Relaxed crystal structures

Mn4Ni15Sb (P4/mmm), relaxed in r2SCAN:
{"group": "P4/mmm", "cell": {"a": 3.59, "c": 17.797}, "sites": [["Mn", "2g", 0, 0, 0.206], ["Mn", "2g", 0, 0, 0.4018], ["Ni", "1c", 0.5, 0.5, 0], ["Ni", "2e", 0, 0.5, 0.5], ["Ni", "2h", 0.5, 0.5, 0.2041], ["Ni", "2h", 0.5, 0.5, 0.4017], ["Ni", "4i", 0, 0.5, 0.1068], ["Ni", "4i", 0, 0.5, 0.3034], ["Sb", "1a", 0, 0, 0]]}

GdNi2Ga (Pna21), relaxed in r2SCAN:
{"group": "Pna2_1", "cell": {"a": 6.843, "b": 5.68, "c": 6.575}, "sites": [["Gd", "4a", -0.0273, 0.1363, 0], ["Ni", "4a", 0.1445, 0.6589, 0.1073], ["Ni", "4a", 0.1697, 0.5101, 0.7422], ["Ga", "4a", 0.1491, 0.3679, 0.379]]}
